Relaxed structures: Pm-3m TbHg(100) on P-3m1 Er2O2Se(01-11)

4 cells of TbHg(100) on 2 of Er2O2Se(01-11), with [010] along [2-1-10]; the film is strained by +2.0% and +1.0% in the plane and −1.7% along its normal. The learned potential PET-MAD placed the film on the substrate, for up to three pairs of terminations. DFT then relaxed up to 6 Å on each side of the interface, with the rest of the substrate held and the rest of the film rigid, and the same atoms of each slab alone.

The interface (28 Er, 16 Hg, 28 O, 14 Se and 16 Tb atoms), relaxed in r2SCAN+rVV10:
102
Lattice="3.7672 0 0 0 14.9253 0 0 0 48" pbc="T T F"
O 1.883 4.42 6.966
O 3.766 11.883 6.966
Se 1.884 1.089 7.447
Se 0.001 8.552 7.447
Er 3.766 3.428 7.576
Er 1.883 10.891 7.576
Er 1.882 6.366 7.945
Er 3.765 13.829 7.945
O 3.766 5.413 8.692
O 1.883 12.875 8.692
O 0.001 2.884 9.777
O 1.885 10.346 9.777
Er 1.884 1.895 10.525
Er 0 9.358 10.525
Se 1.884 7.149 10.72
Se 0 14.612 10.72
Er 0.001 4.901 10.854
Er 1.885 12.364 10.854
O 1.885 3.903 11.567
O 0.001 11.366 11.567
O 1.884 1.454 12.826
O 0 8.917 12.826
Er 0 0.478 13.561
Er 1.884 7.941 13.561
Se 0 5.705 13.684
Se 1.884 13.168 13.684
Er 1.884 3.469 13.806
Er 0 10.932 13.806
O 0 2.493 14.541
O 1.884 9.956 14.541
O 0 0.028 15.761
O 1.884 7.491 15.761
Er 0 6.514 16.495
Er 1.884 13.977 16.495
Se 1.884 4.279 16.618
Se 0 11.741 16.618
Er 0 2.043 16.74
Er 1.884 9.506 16.74
O 1.884 1.067 17.475
O 0 8.53 17.475
O 0 6.064 18.695
O 1.884 13.527 18.695
Er 1.884 5.088 19.429
Er 0 12.551 19.429
Se 0 2.852 19.552
Se 1.884 10.315 19.552
Er 1.884 0.617 19.674
Er 0 8.079 19.674
O 1.884 7.103 20.409
O 0 14.566 20.409
O 1.883 4.646 21.617
O 0 12.102 21.635
Er 0 3.655 22.317
Er 1.884 11.135 22.372
Se 1.884 1.395 22.467
Se 0 8.879 22.54
Er 1.883 6.658 22.609
Er 0 14.116 22.631
O 0 5.712 23.301
O 1.884 13.14 23.361
O 3.767 3.166 24.442
O 1.884 10.679 24.562
Er 1.883 2.223 25.221
Er 0 9.736 25.306
Er 3.766 5.149 25.447
Se 0 14.893 25.546
Er 1.884 12.682 25.553
Se 1.883 7.453 25.792
O 1.883 4.241 26.071
O 0.001 11.718 26.295
Tb 1.88 4.091 28.245
Tb 0 7.513 28.317
Tb 0.001 0.631 28.353
Tb 0.002 11.455 28.491
Hg 1.886 13.526 29.823
Hg 1.887 9.505 30.067
Hg 1.887 6.214 30.375
Hg 1.887 2.009 30.478
Tb 0.003 4.09 31.911
Tb 0.004 11.518 31.99
Tb 0.005 0.186 32.066
Tb 0.005 7.899 32.11
Hg 1.888 2.192 33.862
Hg 1.888 5.923 33.862
Hg 1.888 9.655 33.862
Hg 1.888 13.386 33.862
Tb 0.004 0.327 35.678
Tb 0.004 4.058 35.678
Tb 0.004 7.789 35.678
Tb 0.004 11.52 35.678
Hg 1.889 2.199 37.473
Hg 1.889 5.93 37.473
Hg 1.889 9.661 37.473
Hg 1.889 13.393 37.473
Tb 0.003 0.32 39.336
Tb 0.003 4.051 39.336
Tb 0.003 7.783 39.336
Tb 0.003 11.514 39.336
Hg 1.885 2.184 40.936
Hg 1.885 5.915 40.936
Hg 1.885 9.646 40.936
Hg 1.885 13.378 40.936

The strained slab of Pm-3m TbHg(100) alone (16 Hg and 16 Tb atoms), relaxed in r2SCAN+rVV10:
32
Lattice="3.7672 0 0 0 14.9253 0 0 0 25.6" pbc="T T F"
Tb 0.004 0.202 6.62
Tb 0.004 3.933 6.62
Tb 0.004 7.665 6.62
Tb 0.004 11.396 6.62
Hg 1.888 2.068 8.099
Hg 1.888 5.799 8.099
Hg 1.888 9.531 8.099
Hg 1.888 13.262 8.099
Tb 0.003 0.2 10.135
Tb 0.003 3.931 10.135
Tb 0.003 7.663 10.135
Tb 0.003 11.394 10.135
Hg 1.886 2.066 11.931
Hg 1.886 5.797 11.931
Hg 1.886 9.528 11.931
Hg 1.886 13.259 11.931
Tb 0.002 0.2 13.746
Tb 0.002 3.931 13.746
Tb 0.002 7.662 13.746
Tb 0.002 11.394 13.746
Hg 1.887 2.072 15.542
Hg 1.887 5.803 15.542
Hg 1.887 9.535 15.542
Hg 1.887 13.266 15.542
Tb 0 0.193 17.405
Tb 0 3.925 17.405
Tb 0 7.656 17.405
Tb 0 11.387 17.405
Hg 1.882 2.057 19.005
Hg 1.882 5.788 19.005
Hg 1.882 9.52 19.005
Hg 1.882 13.251 19.005

The interface (28 Er, 16 Hg, 28 O, 14 Se and 16 Tb atoms), relaxed in r2SCAN+rVV10:
102
Lattice="3.7672 0 0 0 14.9253 0 0 0 48" pbc="T T F"
O 1.883 4.42 6.944
O 3.766 11.883 6.944
Se 1.884 1.089 7.424
Se 0.001 8.552 7.424
Er 3.766 3.428 7.554
Er 1.883 10.891 7.554
Er 1.882 6.366 7.923
Er 3.765 13.829 7.923
O 3.766 5.413 8.67
O 1.883 12.875 8.67
O 0.001 2.884 9.754
O 1.885 10.346 9.754
Er 1.884 1.895 10.503
Er 0 9.358 10.503
Se 1.884 7.149 10.698
Se 0 14.612 10.698
Er 0.001 4.901 10.831
Er 1.885 12.364 10.831
O 1.885 3.903 11.545
O 0.001 11.366 11.545
O 1.884 1.454 12.804
O 0 8.917 12.804
Er 0 0.478 13.539
Er 1.884 7.941 13.539
Se 0 5.705 13.661
Se 1.884 13.168 13.661
Er 1.884 3.469 13.784
Er 0 10.932 13.784
O 0 2.493 14.518
O 1.884 9.956 14.518
O 0 0.028 15.738
O 1.884 7.491 15.738
Er 0 6.514 16.473
Er 1.884 13.977 16.473
Se 1.884 4.279 16.595
Se 0 11.741 16.595
Er 0 2.043 16.718
Er 1.884 9.506 16.718
O 1.884 1.067 17.452
O 0 8.53 17.452
O 0 6.064 18.672
O 1.884 13.527 18.672
Er 1.884 5.088 19.407
Er 0 12.551 19.407
Se 0 2.852 19.529
Se 1.884 10.315 19.529
Er 1.884 0.617 19.652
Er 0 8.079 19.652
O 1.884 7.103 20.387
O 0 14.566 20.387
O 1.878 4.639 21.602
O 0.007 12.102 21.603
Er 3.762 3.656 22.326
Er 1.89 11.119 22.326
Se 1.888 1.405 22.474
Se 3.765 8.867 22.474
Er 1.874 6.642 22.61
Er 0.011 14.105 22.611
O 3.757 5.671 23.325
O 1.895 13.134 23.326
O 3.76 3.155 24.467
O 1.894 10.617 24.467
Er 1.879 2.254 25.234
Er 0.007 9.717 25.235
Se 0.009 0.014 25.547
Er 3.753 5.168 25.504
Se 1.878 7.476 25.543
Er 1.901 12.63 25.505
O 1.871 4.252 26.031
O 0.016 11.714 26.031
Hg 0.844 7.294 28.266
Hg 1.081 14.748 28.266
Hg 0.956 3.316 28.372
Hg 0.974 10.775 28.375
Tb 2.934 1.596 30.028
Tb 2.889 5.345 29.966
Tb 2.764 9.055 30.033
Tb 2.805 12.806 29.964
Hg 0.988 3.492 31.897
Hg 0.942 10.956 31.895
Hg 0.955 7.164 31.96
Hg 0.973 14.628 31.957
Tb 2.847 1.599 33.673
Tb 2.847 5.33 33.673
Tb 2.847 9.062 33.673
Tb 2.847 12.793 33.673
Hg 0.964 3.465 35.489
Hg 0.964 7.196 35.489
Hg 0.964 10.927 35.489
Hg 0.964 14.659 35.489
Tb 2.849 1.596 37.262
Tb 2.849 5.327 37.262
Tb 2.849 9.058 37.262
Tb 2.849 12.79 37.262
Hg 0.965 3.47 39.229
Hg 0.965 7.201 39.229
Hg 0.965 10.933 39.229
Hg 0.965 14.664 39.229
Tb 2.849 1.597 40.824
Tb 2.849 5.328 40.824
Tb 2.849 9.06 40.824
Tb 2.849 12.791 40.824

The strained slab of Pm-3m TbHg(100) alone (16 Hg and 16 Tb atoms), relaxed in r2SCAN+rVV10:
32
Lattice="3.7672 0 0 0 14.9253 0 0 0 25.6" pbc="T T F"
Hg 0.968 3.393 6.538
Hg 0.968 7.124 6.538
Hg 0.968 10.856 6.538
Hg 0.968 14.587 6.538
Tb 2.852 1.527 8.149
Tb 2.852 5.258 8.149
Tb 2.852 8.99 8.149
Tb 2.852 12.721 8.149
Hg 0.968 3.397 10.075
Hg 0.968 7.128 10.075
Hg 0.968 10.86 10.075
Hg 0.968 14.591 10.075
Tb 2.852 1.531 11.851
Tb 2.852 5.262 11.851
Tb 2.852 8.994 11.851
Tb 2.852 12.725 11.851
Hg 0.969 3.397 13.667
Hg 0.969 7.128 13.667
Hg 0.969 10.859 13.667
Hg 0.969 14.591 13.667
Tb 2.853 1.528 15.44
Tb 2.853 5.259 15.44
Tb 2.853 8.99 15.44
Tb 2.853 12.722 15.44
Hg 0.969 3.402 17.407
Hg 0.969 7.134 17.407
Hg 0.969 10.865 17.407
Hg 0.969 14.596 17.407
Tb 2.854 1.529 19.001
Tb 2.854 5.261 19.001
Tb 2.854 8.992 19.001
Tb 2.854 12.723 19.001
